Relaxed structures from a DFT study of an Al dangling bond (backed by three N) near the interface of Si3N4 on the polar faces of Al0.25Ga0.75N

They can include metastable forms and reference structures, such as a clean host or a free molecule. Learned potentials proposed many of the starting structures, and made any amorphous part.

A reaction's end (Al20FGa55H22N146Si50), relaxed in HSE06:
294
Lattice="11.4786 0 0 -0.4415 11.4701 0 -0.3003 -0.2072 23.7841" pbc="T T T"
H 7.302 10.319 0.018
N 10.199 1.204 0.474
N 0.041 6.634 0.532
N 9.175 4.411 0.676
N 6.993 1.983 0.8
N 3.832 2.718 0.829
N 0.752 3.525 0.834
N 6.091 5.03 0.762
N 2.125 8.903 0.843
N 10.565 9.685 0.825
N 4.306 11.079 0.769
N 8.308 7.375 0.917
N 5.245 8.044 0.912
N 1.638 0.419 0.957
N 3.101 5.809 0.962
N 7.473 10.424 1.005
Ga 8.746 2.501 1.24
Ga 10.143 7.861 1.33
Al 9.254 10.973 1.317
Ga 6.539 0.276 1.417
Ga 3.365 0.897 1.432
Al 0.407 1.682 1.354
Ga 5.688 3.194 1.392
Ga 10.953 4.875 1.39
Ga 7.835 5.576 1.438
Ga 1.789 7.054 1.371
Al 0.841 10.193 1.421
Ga 2.58 4.097 1.454
Al 4.766 6.271 1.45
Ga 6.989 8.634 1.54
Ga 3.902 9.332 1.492
N 9.231 10.941 3.234
N 0.361 1.76 3.271
N 8.795 2.519 3.25
N 10.967 4.85 3.304
N 10.106 7.844 3.29
N 0.865 10.079 3.328
N 6.529 0.207 3.366
N 3.497 0.959 3.381
N 5.663 3.325 3.352
N 2.577 4.058 3.402
N 7.828 5.55 3.362
N 4.829 6.332 3.372
N 1.735 7.116 3.369
N 6.951 8.616 3.448
N 3.9 9.324 3.418
Ga 1.69 0.451 3.913
Ga 10.101 1.246 3.938
Ga 7 2.017 3.919
Ga 9.206 4.291 3.945
Al 3.044 5.832 3.916
Ga 10.551 9.649 3.926
Ga 3.906 2.759 3.985
Ga 0.806 3.525 3.962
Al 6.091 5.059 3.97
Ga -0.03 6.61 3.989
Ga 8.334 7.345 3.972
Al 5.219 8.081 4.01
Al 2.142 8.857 3.994
Ga 7.456 10.437 3.962
Ga 4.348 11.147 4.031
N 3.002 5.845 5.846
N 1.699 0.464 5.89
N 10.102 1.231 5.891
N 6.989 1.962 5.892
N 3.898 2.755 5.929
N 0.779 3.547 5.919
N 9.257 4.305 5.895
N 6.111 5.046 5.856
N -0.027 6.561 5.94
N 8.341 7.364 5.908
N 5.196 8.131 5.888
N 2.168 8.855 5.896
N 10.542 9.652 5.877
N 7.427 10.457 5.913
N 4.372 11.133 5.983
Al 6.554 0.217 6.523
Ga 8.762 2.504 6.501
Ga 5.673 3.262 6.529
Ga 2.572 4.055 6.521
Al 10.987 4.804 6.521
Ga 7.878 5.562 6.492
Ga 4.778 6.323 6.51
Al 1.726 7.097 6.488
Ga 10.118 7.876 6.53
Ga 6.98 8.646 6.498
Al 3.899 9.366 6.517
Ga 0.836 10.148 6.543
Ga 9.216 10.916 6.531
Ga 3.458 0.969 6.559
Ga 0.39 1.74 6.553
N 6.547 0.219 8.427
N 8.754 2.51 8.439
N 10.997 4.791 8.419
N 7.832 5.558 8.427
N 1.73 7.1 8.379
N 6.951 8.627 8.441
N 3.928 9.33 8.407
N 3.433 1.007 8.527
N 0.423 1.701 8.53
N 5.634 3.289 8.488
N 2.612 4.012 8.487
N 4.831 6.319 8.47
N 10.112 7.914 8.472
N 0.853 10.193 8.518
N 9.219 10.912 8.478
Ga 9.201 4.314 9.024
Al 6.112 5.038 9.046
Ga -0.034 6.606 9.025
Ga 8.319 7.363 9.013
Al 5.23 8.092 9.024
Ga 4.325 11.132 9.045
Ga 10.078 1.237 9.08
Ga 6.983 2.002 9.089
Al 3.904 2.768 9.102
Ga 0.845 3.518 9.133
Ga 3.027 5.823 9.086
Ga 2.161 8.86 9.109
Ga 7.438 10.408 9.074
Al 1.729 0.452 9.159
Ga 10.565 9.698 9.188
N 9.197 4.318 10.946
N 6.134 5.009 10.936
N -0.013 6.643 10.949
N 8.35 7.386 10.921
N 5.22 8.091 10.912
N 10.055 1.3 11.006
N 3.908 2.779 11.013
N 2.969 5.854 11.033
N 7.45 10.408 11.031
N 4.283 11.043 10.988
N 1.716 0.455 11.096
N 7.037 1.981 11.059
N 0.816 3.485 11.148
N 2.186 8.813 11.077
N 10.567 9.764 11.207
Ga 10.965 4.869 11.53
Ga 6.491 0.155 11.585
Ga 3.525 0.971 11.641
Al 0.339 1.685 11.582
Al 8.787 2.583 11.569
Ga 5.686 3.245 11.646
Ga 7.866 5.627 11.579
Ga 4.793 6.28 11.555
Ga 10.103 7.907 11.604
Ga 6.993 8.601 11.565
Al 3.937 9.265 11.604
Al 1.671 7.081 11.678
Ga 2.604 4.085 11.784
Ga 9.138 11.041 11.762
Ga 0.947 10.115 11.873
F -0.011 1.245 13.197
H 2.302 2.247 13.246
H 4.072 1.148 13.281
N 6.108 -0.072 13.401
N 8.943 2.95 13.375
N 5.023 6.117 13.448
H 1.936 1.663 13.536
N 10.796 5.203 13.455
N 8.081 5.774 13.49
N 1.385 7.171 13.547
N 9.989 7.818 13.495
N 6.982 8.283 13.45
N 4.055 8.693 13.553
N 5.574 3.167 13.708
N 2.947 4.336 13.666
N 9.013 0 13.8
N 1.575 9.849 13.82
H -0.022 4.535 13.88
Si 9.149 4.566 13.926
H 4.269 9.629 13.934
H 6.539 3.397 13.964
Si 8.393 7.414 14.007
Si 5.49 7.625 14.04
Si -0.219 6.845 14.117
Si 4.558 4.669 14.208
Si 5.515 1.293 14.35
Si 2.383 8.356 14.316
H 9.322 10.991 14.343
H 0.423 2.629 14.353
Si 6.951 11.184 14.485
Si 8.814 1.724 14.554
N 0.544 3.39 15.015
N 7.216 1.382 15.088
Si 2.169 3.916 15.126
Si 0.882 10.598 15.124
N 1.513 0.794 15.416
N 10.659 10.644 15.545
N 9.195 4.323 15.594
N 3.356 2.733 15.69
N 8.459 7.854 15.715
N 4.635 0.443 15.752
N 10.071 1.839 15.776
N 5.685 7.657 15.752
N 6.588 10.18 15.795
N 4.693 4.833 15.943
N -0.393 6.791 15.869
Si 10.598 3.457 16.031
N 2.806 8.05 16.004
Si -0.126 0.804 16.142
Si 3.021 1.173 16.157
H 9.031 5.115 16.198
N 1.937 5.253 16.261
Si 7.03 8.591 16.293
Si 4.369 7.932 16.746
Si 4.524 3.337 16.823
Si 9.799 7.584 16.751
N 1.272 10.009 16.756
Si 5.26 10.866 16.767
H 6.376 2.022 16.887
Si 0.48 5.75 17.01
Si 3.436 5.393 17.056
Si -0.375 10.198 17.162
Si 2.506 9.16 17.449
N 4.239 9.574 17.384
N 11.053 4.216 17.47
N 5.672 2.341 17.559
H 6.804 6.055 17.699
N 2.594 1.355 17.8
N 10.289 8.914 17.797
N -0.156 0.315 17.867
N 9.396 6.434 17.945
N 4.048 6.703 17.95
N 6.839 0.121 18.028
N 7.078 8.767 18.009
N 3.495 3.999 18.05
H 2.014 0.629 18.191
N 0.596 6.747 18.442
H 8.745 2.145 18.516
Si 7.925 5.998 18.651
Si 7.36 10.362 18.729
Si 2.67 2.735 18.799
Si 10.055 3.893 18.91
Si 5.902 1.282 18.998
N 9.642 2.212 18.987
N 8.35 4.434 19.199
Si 10.561 6.517 19.23
N 2.105 8.845 19.187
Si 10.355 0.686 19.282
N 8.967 10.674 19.36
Si 10.1 9.299 19.494
Si 6.495 8.127 19.57
Si 4.267 6.284 19.67
N 4.975 -0.056 19.809
N 1.291 3.034 19.822
Si 1.597 7.266 19.787
N 10.925 4.982 19.935
N 3.798 2.306 19.994
N 5.417 4.912 20.028
N 2.557 5.862 20.123
N 7.492 6.864 20.104
N 4.888 7.929 20.12
N 6.387 2.491 20.211
N 9.891 7.776 20.176
N 6.632 9.757 20.169
Si 7.099 4.058 20.291
N 2.134 0.321 20.362
N -0.031 9.891 20.441
Si 1.715 10.065 20.424
Si 1.12 4.661 20.466
Si 4.889 3.373 20.61
Si 4.779 9.747 20.649
Si 3.767 0.738 20.653
Si 1.125 1.603 20.905
N 10.985 0.937 21.001
H -0.387 10.705 20.956
Si 8.685 7.375 21.321
H 0.147 8.224 21.35
N 0.693 7.364 21.4
N 3.138 9.892 21.518
Si 7.257 10.093 21.766
N 8.372 0.277 22.023
N 7.345 4.321 22.031
N 0.77 4.83 22.181
N 9.54 6.031 22.215
N 8.192 8.743 22.177
H 7.567 0.825 22.344
N 4.064 0.942 22.332
N 4.509 3.646 22.269
N 5.528 10.152 22.253
Si 9.81 1.256 22.377
N 1.665 2.3 22.393
N 10.106 3.035 22.383
H 5.466 6.142 22.392
Si -0.172 6.24 22.491
Si 8.955 4.405 22.686
Si 5.763 4.751 22.79
Si 4.049 10.831 22.802
Si 3.42 2.415 22.891
Si 0.366 3.351 22.894
H 1.893 8.684 23.607
H 10.218 9.461 23.587
H 7.954 7.333 23.692
H 4.975 7.889 23.677

A reaction's end (Al20FGa55H20N146Si50), relaxed in HSE06:
292
Lattice="11.4786 0 0 -0.4415 11.4701 0 -0.3003 -0.2072 23.7841" pbc="T T T"
H 7.293 10.317 0.019
N 10.198 1.204 0.473
N 0.04 6.634 0.534
N 9.175 4.412 0.678
N 6.992 1.983 0.8
N 3.832 2.717 0.832
N 0.751 3.525 0.836
N 6.091 5.03 0.766
N 2.123 8.902 0.844
N 10.563 9.684 0.826
N 4.306 11.077 0.77
N 8.306 7.375 0.918
N 5.244 8.043 0.914
N 1.636 0.418 0.957
N 3.1 5.808 0.963
N 7.471 10.422 1.005
Ga 8.744 2.5 1.242
Ga 10.14 7.86 1.332
Al 9.251 10.972 1.317
Ga 6.538 0.276 1.42
Ga 3.364 0.895 1.433
Al 0.406 1.681 1.355
Ga 5.688 3.194 1.395
Ga 10.953 4.875 1.393
Ga 7.835 5.576 1.442
Ga 1.788 7.053 1.373
Al 0.839 10.191 1.422
Ga 2.579 4.096 1.456
Al 4.764 6.27 1.454
Ga 6.988 8.633 1.543
Ga 3.901 9.331 1.494
N 9.227 10.938 3.234
N 0.357 1.758 3.272
N 8.792 2.517 3.251
N 10.964 4.848 3.307
N 10.102 7.841 3.292
N 0.861 10.076 3.329
N 6.526 0.205 3.368
N 3.494 0.956 3.381
N 5.661 3.323 3.354
N 2.574 4.055 3.404
N 7.825 5.548 3.365
N 4.826 6.33 3.374
N 1.732 7.113 3.37
N 3.897 9.321 3.419
N 6.948 8.614 3.451
Ga 1.686 0.448 3.913
Ga 10.097 1.243 3.939
Ga 6.997 2.014 3.923
Ga 9.202 4.288 3.948
Al 3.041 5.83 3.917
Ga 10.546 9.647 3.928
Ga 3.903 2.756 3.985
Ga 0.802 3.522 3.962
Al 6.088 5.056 3.973
Ga -0.034 6.609 3.991
Ga 8.33 7.342 3.977
Al 5.215 8.079 4.013
Al 2.139 8.854 3.995
Ga 7.452 10.435 3.966
Ga 4.345 11.143 4.032
N 2.998 5.842 5.846
N 1.693 0.46 5.888
N 10.095 1.226 5.892
N 6.985 1.957 5.896
N 3.894 2.75 5.927
N 0.773 3.543 5.918
N 9.251 4.3 5.898
N 6.106 5.042 5.858
N -0.033 6.558 5.941
N 8.334 7.359 5.913
N 5.191 8.128 5.892
N 2.164 8.85 5.896
N 10.534 9.649 5.878
N 7.421 10.454 5.918
N 4.368 11.127 5.982
Al 6.547 0.212 6.528
Ga 8.758 2.499 6.505
Ga 5.667 3.258 6.53
Ga 2.569 4.051 6.518
Al 10.981 4.801 6.52
Ga 7.872 5.557 6.496
Ga 4.772 6.319 6.514
Al 1.721 7.092 6.489
Ga 10.112 7.872 6.532
Ga 6.974 8.643 6.503
Al 3.894 9.363 6.521
Ga 0.83 10.143 6.541
Ga 9.209 10.913 6.537
Ga 3.454 0.963 6.557
Ga 0.384 1.736 6.551
N 6.536 0.214 8.432
N 8.75 2.503 8.445
N 10.989 4.788 8.417
N 7.825 5.551 8.432
N 1.725 7.091 8.38
N 6.944 8.623 8.448
N 3.921 9.326 8.412
N 3.425 0.998 8.518
N 0.414 1.697 8.526
N 5.629 3.282 8.488
N 2.61 4.005 8.479
N 4.825 6.312 8.473
N 10.104 7.908 8.473
N 0.844 10.184 8.512
N 9.207 10.907 8.487
Ga 9.196 4.308 9.026
Ga -0.04 6.601 9.025
Ga 8.312 7.357 9.015
Al 5.221 8.086 9.028
Al 1.721 0.444 9.148
Ga 10.074 1.231 9.086
Ga 6.977 1.997 9.089
Al 3.896 2.755 9.099
Ga 0.842 3.517 9.121
Al 6.104 5.031 9.05
Ga 3.02 5.812 9.09
Ga 2.153 8.853 9.107
Ga 7.424 10.405 9.084
Ga 4.311 11.13 9.062
Ga 10.558 9.691 9.188
N 9.193 4.311 10.95
N 6.125 4.997 10.945
N -0.02 6.636 10.949
N 8.341 7.378 10.924
N 5.209 8.081 10.916
N 10.052 1.292 11.024
N 3.899 2.762 10.999
N 2.961 5.836 11.038
N 7.426 10.408 11.048
N 4.264 11.043 11.002
N 1.686 0.443 11.064
N 7.034 1.979 11.059
N 0.816 3.486 11.127
N 2.175 8.803 11.075
N 10.554 9.753 11.207
Al 0.345 1.691 11.548
Ga 10.964 4.861 11.527
Ga 6.462 0.166 11.595
Al 8.782 2.577 11.574
Ga 5.665 3.225 11.628
Ga 7.859 5.617 11.582
Ga 4.78 6.268 11.559
Ga 10.096 7.897 11.603
Ga 6.98 8.592 11.564
Al 3.924 9.261 11.599
Ga 3.47 0.961 11.698
Al 1.666 7.069 11.677
Ga 2.604 4.052 11.785
Ga 9.127 11.027 11.753
Ga 0.939 10.115 11.865
F 0.165 1.39 13.205
H 3.672 1.107 13.278
N 6.097 0.032 13.43
N 8.941 2.943 13.382
N 10.798 5.193 13.454
N 8.077 5.763 13.495
N 5.007 6.101 13.456
N 1.387 7.157 13.548
N 9.986 7.807 13.495
N 6.975 8.272 13.451
N 4.053 8.687 13.553
N 5.571 3.138 13.736
N 2.947 4.276 13.663
N 9.02 0.005 13.806
N 1.568 9.835 13.815
H 6.542 3.395 13.943
H -0.018 4.527 13.879
Si 9.152 4.561 13.929
H 4.259 9.619 13.943
Si 8.39 7.406 14.007
Si 5.484 7.612 14.042
Si -0.219 6.837 14.116
Si 4.548 4.651 14.219
H 0.458 2.631 14.349
Si 2.377 8.349 14.314
H 9.323 10.986 14.354
Si 5.624 1.359 14.467
Si 6.959 11.196 14.491
Si 8.852 1.726 14.569
N 0.557 3.391 15.022
Si 2.175 3.907 15.133
Si 0.899 10.61 15.114
N 7.272 1.392 15.158
N 1.541 0.803 15.411
N 10.675 10.66 15.534
N 9.206 4.318 15.597
N 3.375 2.749 15.714
N 8.459 7.854 15.714
N 4.669 0.484 15.777
N 10.101 1.842 15.78
N 5.686 7.659 15.753
N 6.588 10.183 15.789
N -0.391 6.789 15.868
Si 10.617 3.462 16.033
N 4.699 4.844 15.951
N 2.808 8.049 16.004
Si -0.09 0.814 16.142
Si 3.035 1.188 16.157
H 9.038 5.109 16.202
N 1.944 5.259 16.259
Si 7.032 8.593 16.29
Si 9.802 7.585 16.749
Si 4.371 7.937 16.746
N 1.277 10.011 16.748
Si 4.535 3.355 16.848
Si 5.271 10.872 16.78
H 6.416 2.066 16.932
Si 0.487 5.755 17.009
Si 3.437 5.403 17.059
Si -0.37 10.202 17.151
Si 2.507 9.163 17.447
N 4.239 9.583 17.376
N 11.063 4.222 17.473
N 5.691 2.371 17.586
H 6.809 6.055 17.7
N 2.602 1.364 17.802
N 10.292 8.919 17.788
N -0.141 0.317 17.866
N 9.4 6.436 17.945
N 6.843 0.128 18.035
N 4.051 6.712 17.954
N 7.078 8.775 18.006
N 3.497 4.016 18.067
H 2.024 0.636 18.192
N 0.601 6.754 18.442
H 8.754 2.148 18.515
Si 7.93 5.999 18.653
Si 7.367 10.367 18.732
Si 2.676 2.741 18.804
Si 10.062 3.897 18.911
Si 5.907 1.289 19.013
N 9.652 2.215 18.983
N 8.356 4.437 19.204
Si 10.567 6.52 19.229
N 2.11 8.85 19.186
Si 10.365 0.69 19.278
N 8.975 10.678 19.356
Si 10.106 9.303 19.488
Si 6.5 8.132 19.569
Si 4.271 6.287 19.673
N 4.981 -0.054 19.813
N 1.3 3.039 19.828
Si 1.601 7.272 19.788
N 10.932 4.987 19.937
N 3.812 2.306 19.991
N 5.423 4.915 20.033
N 2.561 5.869 20.128
N 7.496 6.868 20.102
N 4.893 7.933 20.122
N 6.397 2.493 20.229
N 9.895 7.781 20.172
N 6.639 9.76 20.171
Si 7.105 4.063 20.297
N 2.139 0.325 20.363
N -0.026 9.895 20.437
Si 1.719 10.069 20.423
Si 1.125 4.666 20.471
Si 4.896 3.376 20.618
Si 3.772 0.74 20.656
Si 4.784 9.748 20.652
Si 1.129 1.606 20.908
N 10.99 0.94 21.001
H -0.384 10.706 20.954
Si 8.69 7.38 21.32
N 0.695 7.368 21.402
H 0.148 8.227 21.35
N 3.142 9.895 21.518
Si 7.262 10.096 21.768
N 8.375 0.28 22.021
N 7.347 4.33 22.036
N 0.773 4.833 22.185
N 9.543 6.034 22.215
N 8.198 8.747 22.178
H 7.569 0.829 22.337
N 4.068 0.945 22.334
N 4.509 3.649 22.273
N 5.532 10.154 22.255
Si 9.812 1.258 22.377
N 1.667 2.302 22.397
N 10.108 3.038 22.384
H 5.463 6.145 22.398
Si -0.169 6.243 22.493
Si 8.957 4.409 22.689
Si 5.763 4.755 22.795
Si 4.052 10.832 22.804
Si 3.421 2.417 22.895
Si 0.368 3.353 22.896
H 1.891 8.683 23.608
H 10.214 9.459 23.588
H 7.952 7.331 23.693
H 4.974 7.887 23.679
